Relaxed point defects in CuGaOS (P21/c)

Each is one defect in a periodic cell, named by the atoms that it adds and removes. Nearby atoms may have rearranged, and its site needn't be the most stable one. Unless it was free, the lattice is the bulk crystal's, which may come from another functional.

O in place of one Ga atom (Cu16Ga15O17S16, charge -5), loosely relaxed in r2SCAN:
64
Lattice="0 10.508 0 8.5968 5.254 -5.4468 -0.1543 0 -11.7668" pbc="T T T"
S 7.211 10.41 -15.767
S 7.175 5.43 -15.592
Cu 8.333 9.039 -14.2
O 4.41 9.534 -13.827
O 4.436 4.391 -13.702
Ga 3.176 10.955 -13.553
Ga 3.254 5.875 -13.351
S 7.164 13.028 -12.989
S 7.146 7.783 -12.739
Ga 5.094 13.611 -12.55
Ga 5.077 8.485 -12.418
O 3.807 12.213 -12.363
O 3.892 7.042 -12.093
Cu 8.122 14.71 -11.762
Cu 0.044 6.577 -11.74
Cu 8.102 8.896 -11.035
O 4.42 3.691 -10.89
O 4.414 9.258 -10.865
Ga 3.269 2.175 -10.585
S 1.108 2.71 -10.438
S 1.124 7.928 -10.238
Ga 3.406 7.807 -10.12
S 7.159 10.661 -10.019
S 7.255 5.168 -9.932
Ga 5.129 4.761 -9.56
O 3.841 6.118 -9.37
O 4.046 11.814 -9.269
Ga 4.879 10.216 -9.12
Cu 0.189 6.359 -8.906
Cu -0.018 9.425 -8.813
Cu 0.912 1.39 -8.696
O 3.89 8.658 -8.469
Cu 8.413 14.35 -8.439
Cu 7.5 9.408 -8.195
O 4.551 4.237 -7.834
Ga 3.314 5.676 -7.601
O 5.684 10.148 -7.417
S 1.194 5.11 -7.31
S 1.374 10.389 -7.235
S 7.139 7.567 -6.943
Ga 4.938 8.542 -6.868
S 7.333 13.128 -6.847
Ga 5.132 13.442 -6.626
O 3.974 6.835 -6.326
O 3.948 12.132 -6.284
Cu -0.013 6.585 -6.032
Cu 0.769 1.468 -5.893
Cu 8.235 9.142 -5.705
Cu 8.225 14.431 -5.24
O 4.441 8.938 -4.989
O 4.502 3.753 -4.902
Ga 3.275 2.24 -4.734
Ga 3.303 7.472 -4.688
S 1.157 7.897 -4.513
S 1.206 2.808 -4.172
Ga 5.17 10.126 -3.793
Ga 5.189 4.922 -3.672
O 4.007 11.592 -3.437
O 4.018 6.405 -3.345
Cu 0.13 6.342 -3.138
Cu -0.025 1.233 -3.028
S 1.278 5.269 -1.488
S 1.232 10.38 -1.493
Cu 0.077 1.275 -0.053

O in place of one Ga atom (Cu16Ga15O17S16, charge -2, atomic moments summing to 0.9 μB), loosely relaxed in r2SCAN:
64
Lattice="0 10.508 0 8.5968 5.254 -5.4468 -0.1543 0 -11.7668" pbc="T T T"
Cu 8.411 6.569 -17.127
Cu 8.385 9.243 -17.062
S 7.176 10.689 -15.726
S 7.188 5.204 -15.627
Cu 8.299 9.29 -14.32
O 4.282 9.34 -14.038
O 4.438 4.237 -13.817
Ga 3.266 10.828 -13.708
Ga 3.331 5.741 -13.41
S 7.155 7.98 -12.807
S 7.316 13.217 -12.763
Ga 4.963 8.371 -12.676
Ga 5.122 13.525 -12.608
O 3.926 12.068 -12.45
O 4.007 6.838 -12.101
Cu 0.043 6.64 -11.622
Cu 0.016 9.251 -11.552
Cu 8.51 11.814 -11.325
Cu 8.314 9.254 -11.215
Cu 8.17 6.733 -11.103
O 4.404 3.603 -10.958
O 4.43 9.121 -11.043
Ga 3.281 12.556 -10.686
S 1.143 2.628 -10.316
Ga 3.587 7.642 -10.177
S 1.325 7.963 -10.135
S 7.186 5.225 -9.698
S 7.243 10.598 -9.711
Ga 5.078 4.61 -9.574
Ga 5.029 10.144 -9.58
O 4.052 11.628 -9.378
O 3.887 6.038 -9.25
Cu -0.101 1.389 -8.824
Cu 0.086 6.647 -8.735
Cu 0.236 9.344 -8.643
O 4.434 8.678 -8.549
Cu 8.506 9.32 -8.249
O 4.505 3.96 -7.872
Ga 3.328 5.426 -7.521
S 1.129 5.149 -7.33
S 0.939 10.842 -7.066
Ga 5.105 8.134 -6.941
S 7.335 7.925 -6.844
S 7.578 13.285 -6.817
O 2.458 11.186 -6.652
Ga 5.387 13.44 -6.54
O 4.045 6.664 -6.331
O 4.806 11.757 -5.997
Cu -0.06 9.275 -5.785
O 4.578 8.921 -5.28
Ga 3.089 12.319 -5.201
O 4.396 3.688 -5.12
Ga 3.474 7.511 -4.683
Ga 5.174 10.54 -4.557
S 1.275 7.876 -4.47
S 1.153 2.747 -4.426
Ga 5.127 4.753 -3.808
O 3.789 11.457 -3.658
O 4.077 6.314 -3.401
Cu 0.107 9.277 -2.997
Cu 0.082 1.453 -2.883
Cu 0.087 6.627 -2.897
S 1.263 10.565 -1.463
S 1.318 5.319 -1.407

O in place of one Ga atom (Cu16Ga15O17S16, charge -4, atomic moments summing to 0.9 μB), loosely relaxed in r2SCAN:
64
Lattice="0 10.508 0 8.5968 5.254 -5.4468 -0.1543 0 -11.7668" pbc="T T T"
S 7.205 10.471 -15.744
S 7.147 5.328 -15.618
Cu 8.458 14.599 -14.175
Cu 8.264 9.199 -14.113
O 4.383 9.495 -13.879
O 4.372 4.335 -13.765
Ga 3.177 10.931 -13.555
Ga 3.215 5.837 -13.418
S 7.173 13.064 -12.855
S 7.147 7.758 -12.782
Ga 5.05 13.598 -12.573
Ga 5.041 8.421 -12.493
O 3.804 12.178 -12.351
O 3.848 6.996 -12.154
Cu -0.019 1.242 -11.718
Cu 0.044 6.589 -11.699
Cu 8.272 14.742 -11.616
Cu 8.215 8.833 -11.139
O 4.382 3.693 -10.921
O 4.44 9.205 -10.916
Ga 3.272 2.15 -10.565
S 1.124 2.719 -10.351
S 1.128 7.959 -10.244
Ga 3.407 7.793 -10.136
S 7.26 10.512 -9.994
S 7.212 5.26 -9.905
Ga 5.097 4.75 -9.592
O 3.81 6.107 -9.382
O 4.145 11.798 -9.297
Ga 4.938 10.181 -9.206
Cu 0.12 6.496 -8.841
Cu 0.456 1.423 -8.659
O 3.967 8.656 -8.501
Cu 8.338 14.466 -8.403
O 4.495 4.188 -7.879
Cu 7.624 9.589 -7.94
Ga 3.293 5.654 -7.615
O 5.796 10.105 -7.493
S 1.373 10.413 -7.362
S 1.15 5.207 -7.261
Ga 4.99 8.506 -6.901
S 7.322 13.097 -6.905
S 7.217 7.609 -6.833
Ga 5.113 13.392 -6.692
O 3.998 6.817 -6.365
O 4.039 12.013 -6.255
Cu 0.879 1.371 -5.87
Cu -0.026 6.667 -5.858
Cu 8.392 9.106 -5.532
Cu 8.262 14.398 -5.301
O 4.477 8.936 -5.051
O 4.464 3.731 -4.985
Ga 3.297 2.189 -4.759
Ga 3.325 7.48 -4.741
S 1.206 8.066 -4.51
S 1.212 2.762 -4.201
Ga 5.164 10.128 -3.828
Ga 5.141 4.879 -3.733
O 3.981 6.367 -3.405
O 4.016 11.59 -3.425
Cu 0.088 6.559 -3.209
Cu -0.024 1.296 -2.945
S 1.193 5.32 -1.542
S 1.224 10.394 -1.467

Cu in place of one O atom (Cu17Ga16O15S16, charge +1), relaxed in r2SCAN:
64
Lattice="0 10.508 0 8.5968 5.254 -5.4468 -0.1543 0 -11.7668" pbc="T T T"
S 7.143 5.511 -15.852
S 7.181 10.605 -15.701
Cu 8.353 9.118 -14.358
Cu 8.118 14.635 -14.332
O 4.397 4.255 -13.764
O 4.388 9.438 -13.838
Ga 3.214 5.728 -13.571
Ga 3.168 10.877 -13.555
S 7.155 13.139 -12.932
S 7.254 7.918 -12.726
Ga 5.104 8.332 -12.53
Ga 5.002 13.525 -12.519
O 3.907 6.857 -12.294
O 3.84 12.052 -12.308
Cu 0.024 6.581 -11.796
Cu 0.027 9.327 -11.404
Cu 8.003 14.444 -11.338
Cu 8.46 9.146 -11.126
O 4.349 8.901 -10.871
O 4.473 3.445 -10.751
Ga 3.212 7.405 -10.618
S 1.202 2.639 -10.372
Ga 3.341 12.387 -10.444
S 1.097 7.804 -10.162
S 6.99 10.696 -10.102
S 7.209 5.281 -9.762
Ga 4.767 10.325 -9.751
Ga 5.078 4.733 -9.583
O 3.881 6.196 -9.384
Cu 0.1 1.344 -8.859
Cu -0.017 6.427 -8.684
Cu 8.289 9.635 -8.529
Cu 8.424 14.259 -8.462
Cu 7.071 11.994 -8.398
Cu 8.543 6.442 -8.229
O 4.403 9.651 -7.982
O 4.443 4.231 -7.867
Ga 3.245 5.703 -7.662
Ga 3.127 10.956 -7.536
S 1.168 5.07 -7.299
S 1.023 10.431 -7.336
S 7.322 8.058 -7.079
Ga 5.164 8.417 -6.781
S 7.274 13.255 -6.684
Ga 5.103 13.618 -6.573
O 3.991 6.938 -6.498
O 3.886 12.16 -6.372
Cu 0.03 6.626 -6.049
Cu -0.034 1.28 -5.824
Cu 8.243 9.093 -5.304
O 4.55 8.952 -5.05
O 4.447 3.652 -4.89
Ga 3.408 7.463 -4.766
Ga 3.224 2.212 -4.651
S 1.247 7.989 -4.629
S 1.099 2.594 -4.25
Ga 5.253 4.806 -3.682
Ga 5.207 10.079 -3.734
O 4.061 6.295 -3.489
O 3.95 11.492 -3.472
Cu 0.982 6.628 -2.969
S 1.218 10.282 -1.494
S 1.254 5.132 -1.43
Cu 0.319 1.431 -0.219

Cu in place of one O atom (Cu17Ga16O15S16, charge -1), loosely relaxed in r2SCAN:
64
Lattice="0 10.508 0 8.5968 5.254 -5.4468 -0.1543 0 -11.7668" pbc="T T T"
S 7.209 5.291 -15.755
S 7.169 10.629 -15.746
Cu 8.291 9.184 -14.314
Cu 8.377 14.467 -14.226
O 4.41 4.048 -14.054
O 4.447 9.601 -13.667
Ga 3.156 10.994 -13.483
Ga 3.375 5.465 -13.285
S 7.219 7.84 -12.797
S 7.235 13.037 -12.821
Ga 5.111 13.581 -12.672
Ga 5.104 8.362 -12.465
O 3.841 6.976 -12.291
O 3.822 12.236 -12.281
Cu 0.174 6.602 -11.819
O 4.104 4.299 -11.56
Cu 8.295 9.18 -11.276
Cu 8.242 14.402 -11.318
Ga 3.199 2.715 -10.741
O 4.539 8.823 -10.7
Ga 3.308 7.368 -10.509
S 0.997 2.648 -10.378
S 1.173 7.934 -10.27
S 7.128 5.234 -9.88
S 7.285 10.62 -9.816
Ga 4.967 4.451 -9.71
Ga 5.142 10.028 -9.423
O 3.899 6.078 -9.333
Cu 4.783 12.408 -9.267
Cu 0.052 1.265 -8.802
Cu 0.125 6.502 -8.844
Cu 8.471 9.217 -8.401
Cu 8.313 14.435 -8.418
O 4.569 4.232 -7.755
O 4.418 9.319 -7.808
Ga 3.395 11.005 -7.755
Ga 3.347 5.632 -7.571
S 1.189 5.136 -7.359
S 1.231 10.458 -7.361
S 7.287 7.838 -6.954
S 7.339 12.997 -6.924
Ga 5.22 13.496 -6.576
Ga 5.166 8.249 -6.528
O 3.982 6.785 -6.259
O 4.043 12.009 -6.283
Cu -0.006 1.234 -5.912
Cu 0.161 6.563 -5.925
Cu 8.346 9.208 -5.446
Cu 8.403 14.364 -5.411
O 4.468 3.66 -4.993
O 4.581 8.819 -4.81
Ga 3.293 2.191 -4.68
Ga 3.33 7.399 -4.56
S 1.137 2.604 -4.423
S 1.209 7.963 -4.442
Ga 5.208 4.871 -3.814
Ga 5.217 10.099 -3.634
O 3.97 11.526 -3.42
O 4.039 6.258 -3.313
Cu -0.03 1.216 -2.991
Cu 0.303 6.522 -2.96
S 1.306 5.139 -1.463
S 1.2 10.401 -1.515
Cu 0.092 1.319 -0.122

Cu in place of one O atom (Cu17Ga16O15S16, charge -3), loosely relaxed in r2SCAN:
64
Lattice="0 10.508 0 8.5968 5.254 -5.4468 -0.1543 0 -11.7668" pbc="T T T"
S 7.144 10.577 -15.788
S 7.203 5.313 -15.743
Cu 8.298 9.155 -14.373
O 4.402 4.008 -14.204
Cu 8.413 14.505 -14.202
O 4.384 9.501 -13.844
Ga 3.222 10.905 -13.352
Ga 3.393 5.36 -13.312
Ga 5.048 13.4 -12.9
S 7.242 7.808 -12.839
S 7.242 13.047 -12.84
Ga 5.105 8.359 -12.573
O 3.902 6.905 -12.376
O 3.945 12.061 -12.116
Cu 0.068 6.566 -11.804
O 4.089 4.159 -11.731
Cu 8.38 14.476 -11.439
Cu 8.21 9.12 -11.268
O 4.472 8.882 -10.825
Ga 3.307 2.706 -10.721
Ga 3.3 7.378 -10.638
S 1.084 2.681 -10.439
S 1.166 7.915 -10.281
S 7.119 5.213 -9.977
S 7.233 10.535 -9.822
Ga 4.886 10.329 -9.603
Ga 4.986 4.469 -9.517
O 3.806 6.063 -9.453
Cu 0.236 1.286 -8.865
Cu 0.02 6.481 -8.841
Cu 4.387 12.548 -8.84
Cu 8.233 14.402 -8.49
Cu 8.391 9.2 -8.365
O 4.571 9.524 -7.807
Ga 3.304 5.781 -7.641
O 4.896 4.831 -7.529
S 1.197 5.109 -7.384
S 1.317 10.52 -7.355
Ga 3.605 11.072 -7.187
S 7.292 7.724 -6.972
S 7.325 13.1 -6.872
Ga 5.077 13.593 -6.88
Ga 5.186 8.295 -6.591
O 3.728 7.103 -6.439
Cu 0.166 1.312 -5.884
Cu 0.075 6.462 -5.88
Cu 8.345 9.176 -5.523
Cu 8.45 14.394 -5.381
O 3.963 11.122 -5.336
O 4.502 3.498 -5.121
O 4.775 8.641 -4.765
Ga 3.319 7.451 -4.607
S 1.17 7.937 -4.455
Ga 3.399 2.147 -4.409
S 1.233 2.649 -4.368
Ga 5.184 4.823 -3.982
Ga 5.061 10.269 -3.88
O 3.949 6.148 -3.478
Cu -0.03 1.167 -3.117
O 4.269 11.864 -2.959
Cu 0.055 6.55 -2.931
S 1.234 10.403 -1.563
S 1.296 5.18 -1.505
Cu 0.148 1.274 -0.104

Cu in place of one O atom (Cu17Ga16O15S16, charge -2, atomic moments summing to 0.6 μB), loosely relaxed in r2SCAN:
64
Lattice="0 10.508 0 8.5968 5.254 -5.4468 -0.1543 0 -11.7668" pbc="T T T"
S 7.228 5.216 -15.74
S 7.168 10.665 -15.744
Cu 8.345 9.183 -14.34
Cu 8.385 14.381 -14.184
O 4.443 4.071 -14.019
O 4.467 9.636 -13.629
Ga 3.161 11.02 -13.426
Ga 3.419 5.486 -13.225
S 7.206 7.782 -12.899
S 7.187 12.975 -12.775
Ga 5.069 13.586 -12.606
Ga 5.135 8.392 -12.43
O 3.878 7.003 -12.263
O 3.729 12.294 -12.224
Cu 0.149 6.594 -11.877
O 4.026 4.355 -11.555
Cu 8.413 9.031 -11.42
Cu 8.226 14.372 -11.306
Ga 3.072 2.814 -10.672
O 4.559 8.875 -10.693
Ga 3.341 7.414 -10.487
S 0.906 2.605 -10.431
S 1.167 7.911 -10.307
S 7.125 5.257 -9.876
S 7.455 10.325 -9.834
Ga 4.969 4.448 -9.662
Ga 5.206 10.213 -9.513
O 3.922 6.132 -9.307
Cu 4.684 12.492 -9.315
Cu 0.168 1.187 -8.799
Cu 0.131 6.498 -8.834
Cu 8.318 14.38 -8.474
Cu 8.554 6.427 -8.414
O 4.444 9.478 -7.871
Ga 3.32 11.132 -7.829
O 4.638 4.356 -7.677
Ga 3.366 5.701 -7.561
S 1.218 5.155 -7.362
S 1.219 10.349 -7.322
S 7.313 12.964 -6.991
S 7.227 7.808 -6.924
Ga 5.115 8.387 -6.578
Ga 5.198 13.508 -6.587
O 3.956 6.901 -6.276
O 4.038 12.019 -6.273
Cu -0.027 1.183 -5.959
Cu 0.069 6.485 -5.87
Cu 8.593 6.47 -5.618
Cu 8.305 9.241 -5.486
Cu 8.384 14.336 -5.48
O 4.475 3.657 -4.969
O 4.555 8.901 -4.817
Ga 3.319 2.167 -4.66
Ga 3.351 7.439 -4.546
S 1.162 2.518 -4.442
S 1.208 7.924 -4.442
Ga 5.213 4.872 -3.798
Ga 5.224 10.126 -3.601
O 4.001 11.561 -3.353
O 4.07 6.292 -3.3
Cu 0.229 6.421 -3.027
Cu 0.011 3.816 -2.84
S 1.35 5.146 -1.471
S 1.217 10.35 -1.526

Cu in place of one O atom (Cu17Ga16O15S16, charge -4, atomic moments summing to 0.6 μB), loosely relaxed in r2SCAN:
64
Lattice="0 10.508 0 8.5968 5.254 -5.4468 -0.1543 0 -11.7668" pbc="T T T"
Cu 8.36 14.409 -17.057
S 7.125 10.593 -15.784
S 7.17 5.32 -15.727
Cu 8.289 9.148 -14.381
O 4.402 3.996 -14.189
Cu 8.358 14.521 -14.189
O 4.365 9.495 -13.845
Ga 3.203 10.903 -13.354
Ga 3.397 5.34 -13.276
S 7.225 7.791 -12.865
Ga 4.995 13.385 -12.854
S 7.199 13.027 -12.836
Ga 5.103 8.373 -12.563
O 3.916 6.901 -12.361
O 3.881 12.052 -12.095
O 4.027 4.139 -11.725
Cu 0.144 6.577 -11.736
Cu 8.368 14.456 -11.449
Cu 8.233 9.105 -11.337
O 4.5 8.897 -10.813
Ga 3.206 2.708 -10.665
Ga 3.364 7.37 -10.597
S 0.951 2.687 -10.535
S 1.228 7.914 -10.212
S 7.147 5.238 -9.987
S 7.304 10.485 -9.843
Ga 4.943 10.405 -9.609
Ga 5.058 4.4 -9.434
O 3.871 6.041 -9.43
Cu 0.329 1.312 -8.878
Cu 0.018 6.482 -8.83
Cu 4.391 12.614 -8.846
Cu 8.22 14.397 -8.503
Cu 8.432 9.186 -8.338
O 4.546 9.571 -7.829
Ga 3.346 5.757 -7.632
O 4.953 4.864 -7.439
S 1.222 5.097 -7.405
S 1.275 10.491 -7.358
Ga 3.571 11.144 -7.232
S 7.234 7.732 -7.02
Ga 5.179 13.577 -6.905
S 7.429 13.117 -6.81
Ga 5.14 8.338 -6.617
O 3.692 7.136 -6.465
Cu 0.178 1.33 -5.893
Cu 0.083 6.458 -5.909
Cu 8.256 9.223 -5.589
O 3.952 11.095 -5.359
O 4.54 3.449 -5.132
O 4.779 8.627 -4.766
Ga 3.32 7.437 -4.616
S 1.177 7.937 -4.469
Ga 3.408 2.124 -4.441
S 1.252 2.664 -4.377
Ga 5.167 4.786 -3.987
Ga 5.048 10.263 -3.887
O 3.937 6.122 -3.496
Cu -0.012 1.172 -3.123
Cu 0.021 6.556 -2.953
O 4.247 11.85 -2.968
S 1.224 10.386 -1.568
S 1.3 5.22 -1.505
Cu 0.037 1.237 -0.164

Cu in place of one S atom (Cu17Ga16O16S15, charge +1), loosely relaxed in r2SCAN:
64
Lattice="0 10.508 0 8.5968 5.254 -5.4468 -0.1543 0 -11.7668" pbc="T T T"
S 7.254 5.322 -15.759
S 7.222 10.653 -15.744
Cu 8.339 14.417 -14.253
Cu 8.054 9.323 -14.172
Cu 8.273 6.466 -14.101
O 4.496 4.271 -13.766
O 4.427 9.518 -13.796
Ga 3.253 5.689 -13.505
Ga 3.231 10.993 -13.532
S 7.261 13.08 -12.774
S 7.255 7.885 -12.676
Ga 5.091 8.354 -12.537
Ga 5.128 13.577 -12.492
O 3.908 6.897 -12.271
O 3.921 12.135 -12.272
Cu 0.158 6.618 -11.848
Cu 8.396 14.44 -11.301
Cu 8.404 9.212 -11.221
O 4.434 3.681 -10.846
O 4.483 8.933 -10.84
Ga 3.11 2.247 -10.616
Ga 3.295 7.472 -10.561
S 1.156 7.935 -10.276
Cu 0.856 2.699 -10.207
S 7.297 5.334 -9.875
S 7.298 10.642 -9.845
Ga 5.168 4.818 -9.604
Ga 5.162 10.152 -9.619
O 3.963 11.598 -9.368
O 3.986 6.296 -9.324
Cu 0.142 6.579 -8.759
Cu 8.416 9.273 -8.395
Cu 8.399 14.462 -8.406
O 4.555 4.277 -7.886
O 4.522 9.559 -7.913
Ga 3.32 11.035 -7.69
Ga 3.325 5.705 -7.647
S 1.215 5.089 -7.396
S 1.188 10.51 -7.402
S 7.32 7.87 -6.98
S 7.365 13.081 -6.912
Ga 5.173 8.365 -6.671
Ga 5.246 13.602 -6.655
O 3.984 6.902 -6.4
O 4.011 12.172 -6.402
Cu 0.191 6.561 -5.943
Cu 0.259 1.321 -5.829
Cu 8.556 6.547 -5.603
Cu 8.217 9.228 -5.45
Cu 8.474 14.384 -5.407
O 4.575 8.907 -4.953
O 4.623 3.665 -4.944
Ga 3.381 2.234 -4.705
Ga 3.357 7.461 -4.691
S 1.262 2.724 -4.367
S 1.226 7.925 -4.429
Ga 5.263 4.857 -3.693
Ga 5.238 10.095 -3.711
O 4.051 11.553 -3.46
O 4.054 6.294 -3.434
Cu 0.161 1.263 -2.993
Cu 0.209 6.559 -2.918
S 1.272 10.452 -1.474
S 1.292 5.111 -1.444

Cu in place of one S atom (Cu17Ga16O16S15, charge -1), loosely relaxed in r2SCAN:
64
Lattice="0 10.508 0 8.5968 5.254 -5.4468 -0.1543 0 -11.7668" pbc="T T T"
Cu 8.307 6.782 -17.035
S 7.2 5.15 -15.802
S 6.98 10.906 -15.751
Cu 7.916 9.131 -14.57
Cu 8.307 6.715 -14.517
O 4.292 9.488 -13.772
O 4.49 4.211 -13.746
Ga 3.239 5.631 -13.472
Ga 3.212 11.044 -13.413
S 7.162 7.907 -12.801
S 7.421 13.154 -12.793
Ga 5.044 8.359 -12.515
Ga 5.285 13.568 -12.502
O 3.891 6.86 -12.253
O 4.148 12.091 -12.231
Cu 0.06 6.514 -11.885
Cu 8.329 9.213 -11.355
Cu 8.486 14.543 -11.329
O 4.75 3.691 -10.831
O 4.444 8.907 -10.801
Ga 3.326 2.323 -10.558
Ga 3.285 7.419 -10.537
Cu 1.192 2.948 -10.284
S 1.138 7.824 -10.323
S 7.331 10.588 -9.865
S 7.425 5.384 -9.796
Ga 5.199 10.094 -9.581
Ga 5.301 4.849 -9.542
O 4.028 6.273 -9.294
O 4.144 11.614 -9.306
Cu -0.101 9.207 -8.874
Cu 0.053 6.433 -8.824
Cu 8.411 9.219 -8.389
Cu 8.546 14.549 -8.251
O 4.617 4.273 -7.852
O 4.43 9.491 -7.919
Ga 3.302 11.041 -7.733
Ga 3.323 5.653 -7.633
S 1.135 10.681 -7.561
S 1.212 5.068 -7.451
S 7.349 13.045 -6.997
S 7.256 7.925 -6.928
Ga 5.122 8.347 -6.655
Ga 5.233 13.539 -6.627
O 3.955 6.861 -6.371
O 3.999 12.104 -6.375
Cu 0.085 1.388 -5.973
Cu 0.232 6.556 -5.974
Cu 8.498 14.321 -5.499
Cu 8.091 9.186 -5.189
O 4.529 3.628 -4.955
O 4.516 8.881 -4.926
Ga 3.295 2.194 -4.712
Ga 3.337 7.413 -4.657
S 1.188 2.714 -4.454
S 1.222 7.94 -4.388
Ga 5.228 4.772 -3.686
Ga 5.115 10.102 -3.675
O 4.029 6.229 -3.415
O 3.884 11.527 -3.42
Cu 0.186 1.368 -2.88
Cu 0.25 6.484 -2.917
S 1.291 5.034 -1.417
S 1.222 10.675 -1.252

Cu in place of one Ga atom (Cu17Ga15O16S16, charge -2), loosely relaxed in r2SCAN:
64
Lattice="0 10.508 0 8.5968 5.254 -5.4468 -0.1543 0 -11.7668" pbc="T T T"
Cu 8.215 9.153 -17.033
Cu 8.228 14.425 -16.99
S 7.148 5.424 -15.68
S 7.176 10.659 -15.705
Cu 8.285 9.16 -14.316
Cu 8.25 14.537 -14.3
O 4.411 4.28 -13.782
O 4.421 9.51 -13.746
Ga 3.193 5.721 -13.482
Ga 3.191 10.952 -13.505
S 7.228 7.775 -12.84
S 7.188 13.124 -12.758
Ga 5.145 8.349 -12.482
Ga 5.071 13.607 -12.534
O 3.853 12.172 -12.29
O 3.881 6.909 -12.245
Cu 0.018 1.249 -11.789
Cu 8.274 8.918 -11.209
Cu 8.287 14.533 -11.199
O 4.42 3.72 -10.856
O 4.418 8.962 -10.83
Ga 3.31 2.192 -10.532
Ga 3.238 7.509 -10.54
S 1.14 2.589 -10.282
S 1.058 7.787 -10.314
S 7.186 5.483 -9.879
S 7.256 10.488 -9.85
Ga 5.123 4.838 -9.551
Ga 5.074 10.113 -9.475
O 3.879 6.274 -9.31
O 4.114 11.676 -9.299
Cu 0.021 6.55 -8.682
Cu 0.823 1.204 -8.62
Cu 8.384 14.522 -8.591
Cu 8.291 9.137 -8.36
O 4.434 9.324 -7.964
O 4.47 4.245 -7.872
Ga 3.243 5.692 -7.612
Cu 3.02 11.099 -7.53
S 1.143 5.094 -7.315
S 1.202 9.982 -7.326
S 7.366 13.263 -6.951
S 7.298 7.834 -6.803
Ga 5.129 8.323 -6.663
Ga 5.192 13.548 -6.649
O 3.945 6.836 -6.339
O 4.192 12.05 -6.284
Cu 0.881 1.247 -6.045
Cu -0.039 6.517 -5.958
O 4.518 3.706 -4.958
O 4.531 8.868 -4.91
Ga 3.401 2.157 -4.729
Ga 3.273 7.466 -4.678
S 1.259 2.63 -4.354
S 1.11 7.759 -4.366
Ga 5.198 4.875 -3.72
Ga 5.22 10.064 -3.684
O 3.968 6.304 -3.413
O 4.037 11.532 -3.403
Cu 0.065 1.3 -2.885
Cu -0.024 6.425 -2.804
S 1.237 10.371 -1.488
S 1.267 5.041 -1.434
Cu 0.089 6.56 -0.197

Cu in place of one Ga atom (Cu17Ga15O16S16, charge -1, atomic moments summing to 0.9 μB), loosely relaxed in r2SCAN:
64
Lattice="0 10.508 0 8.5968 5.254 -5.4468 -0.1543 0 -11.7668" pbc="T T T"
S 7.198 10.591 -15.739
S 7.218 5.308 -15.624
Cu 8.325 9.189 -14.299
Cu 8.298 14.403 -14.137
O 4.425 4.273 -13.753
O 4.395 9.503 -13.787
Ga 3.221 5.725 -13.469
Ga 3.186 10.956 -13.51
S 7.214 7.892 -12.789
S 7.161 12.944 -12.761
Ga 5.08 8.371 -12.5
Ga 5.07 13.574 -12.515
O 3.848 12.145 -12.265
O 3.89 6.904 -12.214
Cu 0.046 1.268 -11.766
Cu 0.043 6.595 -11.798
Cu 8.347 14.406 -11.384
Cu 8.329 9.128 -11.225
O 4.416 3.689 -10.847
O 4.431 8.972 -10.833
Ga 3.291 2.169 -10.511
Ga 3.274 7.506 -10.493
S 1.139 2.622 -10.278
S 1.119 7.917 -10.246
S 7.265 5.31 -9.892
S 7.293 10.527 -9.78
Ga 5.146 4.808 -9.57
Ga 5.124 10.095 -9.488
O 3.941 6.265 -9.294
O 4.116 11.639 -9.287
Cu 0.078 6.505 -8.791
Cu 0.085 1.312 -8.72
Cu 8.372 14.439 -8.438
Cu 8.402 9.137 -8.33
O 4.462 9.278 -7.987
O 4.508 4.223 -7.88
Ga 3.303 5.672 -7.596
Cu 3.123 10.983 -7.631
S 1.183 5.128 -7.334
S 1.12 10.36 -7.332
S 7.336 13.133 -6.892
S 7.338 7.773 -6.841
Ga 5.182 8.305 -6.666
Ga 5.168 13.509 -6.644
O 4.008 6.812 -6.328
O 4.068 12.064 -6.295
Cu 0.119 1.342 -5.999
Cu 0.075 6.507 -5.881
Cu 8.438 9.152 -5.381
Cu 8.374 14.409 -5.321
O 4.531 3.694 -4.944
O 4.566 8.878 -4.935
Ga 3.351 2.182 -4.712
Ga 3.335 7.458 -4.678
S 1.202 2.604 -4.406
S 1.19 7.905 -4.436
Ga 5.218 4.845 -3.688
Ga 5.216 10.098 -3.711
O 4.023 6.307 -3.397
O 4.033 11.561 -3.402
Cu 0.108 1.251 -2.919
Cu 0.103 6.546 -2.926
S 1.26 5.177 -1.46
S 1.242 10.37 -1.466

Ga in place of one O atom (Cu16Ga17O15S16, charge +1), loosely relaxed in r2SCAN:
64
Lattice="0 10.508 0 8.5968 5.254 -5.4468 -0.1543 0 -11.7668" pbc="T T T"
S 7.178 5.302 -15.684
S 7.198 10.589 -15.679
Cu 8.419 9.155 -14.296
Cu 8.315 14.449 -14.202
O 4.386 9.49 -13.772
O 4.376 4.242 -13.736
Ga 3.194 5.721 -13.519
Ga 3.179 10.938 -13.491
S 7.204 7.792 -12.872
S 7.13 13.049 -12.795
Ga 5.108 8.337 -12.52
Ga 4.961 13.551 -12.459
O 3.879 6.897 -12.268
O 3.876 12.029 -12.166
Cu -0.026 1.324 -11.78
Cu 0.005 6.575 -11.779
Cu 8.402 9.039 -11.388
Cu 8.115 14.35 -11.236
O 4.3 3.624 -10.772
O 4.438 8.939 -10.836
Ga 3.221 7.485 -10.585
S 1.156 2.636 -10.33
S 1.086 7.923 -10.27
Ga 3.325 12.476 -10.322
S 7.226 5.393 -9.823
S 7.362 10.295 -9.814
Ga 5.088 10.222 -9.664
Ga 5.07 4.834 -9.585
Ga 6.582 12.758 -9.622
O 3.906 6.309 -9.337
Cu 0.196 1.25 -8.834
Cu 0.041 6.538 -8.777
Cu 8.391 14.466 -8.383
O 4.489 9.699 -7.95
O 4.494 4.327 -7.84
Ga 3.192 11.129 -7.822
Ga 3.263 5.769 -7.631
S 1.161 5.194 -7.327
S 1.173 10.327 -7.307
S 7.246 7.841 -6.876
S 7.309 13.08 -6.877
Ga 5.126 8.475 -6.689
Ga 5.164 13.622 -6.625
O 3.924 12.185 -6.463
O 3.917 7.014 -6.441
Cu -0.012 1.236 -5.996
Cu -0.049 6.531 -5.871
Cu 8.306 9.122 -5.343
Cu 8.405 14.418 -5.348
O 4.532 3.609 -4.912
O 4.522 8.953 -4.942
Ga 3.309 2.16 -4.713
Ga 3.344 7.481 -4.694
S 1.158 2.566 -4.447
S 1.183 7.902 -4.409
Ga 5.213 4.79 -3.661
Ga 5.219 10.096 -3.668
O 3.99 6.252 -3.466
O 4 11.543 -3.415
Cu 0.079 1.28 -2.874
Cu 0.157 6.464 -2.933
Cu 0 3.828 -2.842
S 1.247 5.156 -1.408
S 1.209 10.412 -1.447
